Relaxed surfaces of LaYO4 (Cm)

Miller indices refer to the conventional cell with roughly a = 6.7 Å, b = 4.0 Å, c = 6.5 Å, beta = 97.8°. A slab's termination, or an adsorbate's site, needn't be the most stable one. Unless it was free, the lattice is the bulk crystal's, which may come from another functional.

A (11-1) slab (5 La, 20 O and 5 Y atoms), relaxed in r2SCAN with the first 10 atoms held:
30
Lattice="3.8795 0 0 1.0637 7.0481 0 0 0 29.8586" pbc="T T F"
O 1.928 6.179 12.384
O 3.778 2.534 12.732
O 3.669 5.11 14.025
O 1.686 1.127 14.558
Y 1.709 6.023 14.867
La 3.67 2.862 15.063
O 2.701 0.564 15.487
O 1.736 3.966 15.834
O 1.627 6.543 17.127
O 3.522 2.56 17.66
O 3.919 2.261 8.06
O 2.936 5.357 8.286
La 0.02 0.042 8.802
Y 1.969 3.179 8.775
O 3.911 4.854 9.299
O 1.975 1.033 9.672
O 1.831 3.67 10.947
O 4.812 6.738 11.425
Y 3.754 4.607 11.764
La 1.839 1.412 11.972
Y 2.487 0.393 17.934
La 1.648 4.32 18.2
O 0.692 2.002 18.541
O 3.586 5.413 18.998
O 2.407 0.963 20.12
O 1.56 3.971 20.787
Y 0.437 1.841 20.879
La 3.446 5.828 21.351
O 2.605 3.406 21.691
O 1.521 6.973 21.944

A (010) slab (6 La, 24 O and 6 Y atoms), relaxed in r2SCAN:
36
Lattice="6.4617 0 0 0.9281 6.5947 0 0 0 25.5932" pbc="T T F"
O 5.446 2.586 7.769
O 1.367 4.284 7.826
La 1.04 6.547 7.804
O 4.386 1.538 7.887
O 3.327 6.143 7.964
Y 3.547 3.95 8.117
O 0.777 0.933 9.737
La 6.899 3.292 9.725
O 5.913 5.786 9.737
Y 3.089 0.664 9.772
O 2.886 2.96 9.913
O 4.872 4.741 9.901
O 4.363 1.423 11.797
O 5.407 2.481 11.791
O 1.245 4.265 11.806
O 3.349 6.263 11.786
La 7.363 6.592 11.8
Y 3.509 3.983 11.871
Y 3.045 0.686 13.723
O 0.781 0.968 13.787
O 2.885 2.965 13.807
La 6.899 3.295 13.793
O 4.827 4.721 13.797
O 5.871 5.778 13.802
O 4.408 1.444 15.692
O 3.35 6.257 15.68
Y 3.553 3.961 15.821
O 5.449 2.489 15.856
O 1.242 4.23 15.857
La 7.363 6.589 15.868
Y 3.083 0.653 17.476
O 2.863 2.846 17.629
O 4.85 4.835 17.706
O 0.903 0.987 17.767
La 0.576 3.249 17.79
O 5.91 5.883 17.824

A (201) slab (5 La, 20 O and 5 Y atoms), relaxed in r2SCAN with the first 10 atoms held:
30
Lattice="3.9813 0 0 1.9906 7.6707 0 0 0 28.6283" pbc="T T F"
O 1.991 6.063 12.475
O 1.991 3.314 13.375
La 3.981 2.161 13.888
O 1.991 0.462 13.985
O 3.981 6.729 14.475
Y 1.991 5.227 14.604
O 3.981 4.227 15.253
O 3.981 1.478 16.153
La 1.991 0.324 16.666
O 1.991 6.297 16.763
O 1.991 7.051 7.917
La 3.981 5.899 8.336
O 1.991 4.141 8.476
O 1.991 2.694 8.852
Y 3.981 1.128 9.236
O 1.991 0.187 9.777
O 3.981 5.162 10.572
La 1.991 3.99 11.053
O 3.981 2.324 11.249
O 3.981 0.892 11.656
Y 3.981 7.016 11.893
O 1.991 4.906 17.282
Y 3.981 3.417 17.431
O 1.991 2.383 17.994
O 3.981 7.263 18.879
La 1.991 6.161 19.509
O 3.981 4.51 19.569
Y 1.991 1.539 20.02
O 3.981 3.083 20.015
O 3.981 0.549 20.58

A (001) slab (2 La, 8 O and 2 Y atoms), relaxed in r2SCAN with the first 5 atoms held:
12
Lattice="3.8795 0 0 1.8367 3.4172 0 0 0 26.6407" pbc="T T F"
La 4.94 2.953 11.742
O 1.169 0.699 12.422
O 4.939 2.953 14.219
Y 1.143 0.683 14.695
O 3.198 1.912 15.877
O 0.029 0.018 7.814
Y 1.955 1.169 8.304
O 3.983 2.381 9.479
O 2.94 1.758 10.342
O 2.159 1.291 16.739
La 4.138 2.474 18.127
O 0.365 0.218 18.732
